Relaxed structures from a DFT study of the reaction H* + H* → H2(g) (recombinative desorption) at the two atoms of one dimer (Si-H and Si-H) on H-covered Si(001)-2×1, with one Ga atom in the nearest like top site that isn't bonded to the site

They can include metastable forms and reference structures, such as a clean host or a free molecule. Learned potentials proposed many of the starting structures, and made any amorphous part.

A slab (GaH47Si111), relaxed in r2SCAN+rVV10 with the first 64 atoms held:
159
Lattice="15.3748 0 0 0 15.3748 0 0 0 25" pbc="T T F"
H 1.922 0.789 6
H 5.766 0.789 6
H 9.609 0.789 6
H 13.453 0.789 6
H 1.922 3.055 6
H 5.766 3.055 6
H 9.609 3.055 6
H 13.453 3.055 6
H 1.922 4.633 6
H 5.766 4.633 6
H 9.609 4.633 6
H 13.453 4.633 6
H 1.922 6.899 6
H 5.766 6.899 6
H 9.609 6.899 6
H 13.453 6.899 6
H 1.922 8.476 6
H 5.766 8.476 6
H 9.609 8.476 6
H 13.453 8.476 6
H 1.922 10.742 6
H 5.766 10.742 6
H 9.609 10.742 6
H 13.453 10.742 6
H 1.922 12.32 6
H 5.766 12.32 6
H 9.609 12.32 6
H 13.453 12.32 6
H 1.922 14.586 6
H 5.766 14.586 6
H 9.609 14.586 6
H 13.453 14.586 6
Si 1.922 1.922 6.968
Si 5.766 1.922 6.968
Si 9.609 1.922 6.968
Si 13.453 1.922 6.968
Si 1.922 5.766 6.968
Si 5.766 5.766 6.968
Si 9.609 5.766 6.968
Si 13.453 5.766 6.968
Si 1.922 9.609 6.968
Si 5.766 9.609 6.968
Si 9.609 9.609 6.968
Si 13.453 9.609 6.968
Si 1.922 13.453 6.968
Si 5.766 13.453 6.968
Si 9.609 13.453 6.968
Si 13.453 13.453 6.968
Si 0 1.922 8.327
Si 3.844 1.922 8.327
Si 7.687 1.922 8.327
Si 11.531 1.922 8.327
Si 0 5.766 8.327
Si 3.844 5.766 8.327
Si 7.687 5.766 8.327
Si 11.531 5.766 8.327
Si 0 9.609 8.327
Si 3.844 9.609 8.327
Si 7.687 9.609 8.327
Si 11.531 9.609 8.327
Si 0 13.453 8.327
Si 3.844 13.453 8.327
Si 7.687 13.453 8.327
Si 11.531 13.453 8.327
Si 7.657 0.002 9.687
Si 11.561 0.002 9.686
Si 3.88 3.844 9.687
Si 7.657 3.844 9.689
Si 11.556 3.844 9.694
Si 15.34 3.844 9.683
Si 3.872 7.691 9.678
Si 7.657 7.686 9.687
Si 11.561 7.686 9.686
Si 15.344 7.689 9.68
Si 3.877 11.531 9.683
Si 7.655 11.531 9.683
Si 11.568 11.531 9.681
Si 15.344 11.531 9.683
Si 3.872 15.371 9.678
Si 15.344 15.373 9.68
Si 9.61 0.01 10.971
Si 1.922 3.844 10.956
Si 9.602 3.844 10.982
Si 1.921 7.689 10.956
Si 9.61 7.678 10.971
Si 1.923 11.531 10.957
Si 9.613 11.531 10.95
Si 1.921 15.373 10.956
Si 5.771 3.844 11.133
Si 13.453 3.844 11.127
Si 5.757 7.696 11.113
Si 13.458 7.692 11.117
Si 5.765 11.531 11.124
Si 13.456 11.531 11.122
Si 5.757 15.366 11.113
Si 13.458 15.37 11.117
Si 1.92 1.921 12.27
Si 9.604 1.926 12.316
Si 1.92 5.767 12.27
Si 9.604 5.761 12.316
Si 1.924 9.609 12.273
Si 9.614 9.612 12.27
Si 9.614 13.45 12.27
Si 1.924 13.453 12.273
Si 5.753 1.902 12.514
Si 13.463 1.911 12.517
Si 5.753 5.785 12.514
Si 13.463 5.777 12.517
Si 5.766 9.611 12.525
Si 13.458 9.611 12.522
Si 5.766 13.451 12.525
Si 13.458 13.452 12.522
Si 7.742 1.841 13.792
Si 0.111 1.919 13.764
Si 3.731 1.918 13.761
Si 11.455 1.921 13.781
Si 0.111 5.768 13.764
Si 3.731 5.77 13.761
Si 7.742 5.847 13.792
Si 11.455 5.767 13.781
Si 0.111 9.61 13.765
Si 3.736 9.61 13.767
Si 7.801 9.628 13.761
Si 11.428 9.612 13.761
Si 7.801 13.434 13.76
Si 0.111 13.452 13.766
Si 3.736 13.452 13.767
Si 11.428 13.45 13.761
Ga 8.563 3.844 14.738
Si 0.717 -0.001 14.986
Si 3.125 -0.001 14.986
Si 0.719 3.844 14.98
Si 3.129 3.844 14.978
Si 10.977 3.844 15.041
Si 0.717 7.688 14.986
Si 3.125 7.688 14.986
Si 8.419 7.735 14.993
Si 10.827 7.694 14.988
Si 0.718 11.531 14.986
Si 3.126 11.531 14.986
Si 8.413 11.531 14.985
Si 10.82 11.531 14.984
Si 8.419 15.327 14.993
Si 10.827 15.369 14.988
H 0.18 0 16.379
H 3.662 0.003 16.379
H 0.187 3.844 16.375
H 3.663 3.844 16.372
H 11.548 3.844 16.419
H 0.18 7.687 16.379
H 3.662 7.686 16.379
H 7.889 7.744 16.388
H 11.357 7.711 16.384
H 0.182 11.53 16.379
H 3.661 11.531 16.38
H 7.874 11.531 16.377
H 11.358 11.531 16.377
H 7.888 15.317 16.388
H 11.357 15.352 16.384
